Computed properties of K2Ga2O2TeS (Pmm2)

This crystal was derived from KGaOSe (Pmm2; itself a randomly generated crystal) by replacing Se by Te, then making a 1 + 1 superlattice of Te and S (001) planes (on the ordered crystal's own axes).

r2SCAN: meta-GGA DFT (VASP), gave the structure
PBEsol: plane-wave DFT (VASP), relaxed for itself
SevenNet-0: machine-learned potential, relaxed for itself

Computing times, on virtual CPUs of a shared Intel Xeon server
Method | k-points | One run
r2SCAN (VASP) | 12×8×3 | 2.4 min on 6 CPUs
PBEsol (VASP) | 12×8×3 | 3 min on 2 CPUs
LAK (VASP) | 12×8×3 | 11 min on 2 CPUs
SevenNet-0 | n/a | under 1 s on 1 CPU
One run is the wall time to compute the 8-atom cell from scratch, at fixed geometry with those k-points, plus any analysis of its bands, orbitals and charges, which differs between methods.

The cell's proportions changed by 33% as it relaxed. A machine-learned potential finds that this structure, once disturbed, distorts and gains at least 36 meV per atom. The formation energy's elemental references include the S8 molecule. The density of states is a broadened average over interpolated bands, and can be 20% or more from the value at the Fermi level itself. A review of the runs doubts the density of states from PBEsol (VASP), r2SCAN (VASP) and LAK (VASP), as the k-mesh, or the interpolation on it, may be too coarse.

data_K2Ga2O2TeS
_symmetry_space_group_name_H-M 'Pmm2'
_symmetry_Int_Tables_number 25
_cell_length_a 3.332
_cell_length_b 4.016
_cell_length_c 13.797
_cell_angle_alpha 90
_cell_angle_beta 90
_cell_angle_gamma 90
loop_
_atom_site_label
_atom_site_fract_x
_atom_site_fract_y
_atom_site_fract_z
O1 0.5 0 0.3931
O2 0.5 0 0.9264
K1 0.5 0.5 0.2679
K2 0.5 0.5 0.8122
Ga1 0 0 0.4614
Ga2 0 0 0.9977
S1 0 0.5 0.0824
Te1 0 0.5 0.5889

Method | Formation energy (eV/atom) | Volume per atom (Å³) | Density of states within 0.4 eV of E_F (states/eV per atom)
r2SCAN | −1.231 | 23.07 | 0.14
PBEsol | −1.122 | 22.74 | 0.15
SevenNet-0 | −1.156 | 23.57 | n/a

It has no band gap in r2SCAN.

At 0 K, SevenNet-0 finds a vibration that is very soft or unstable.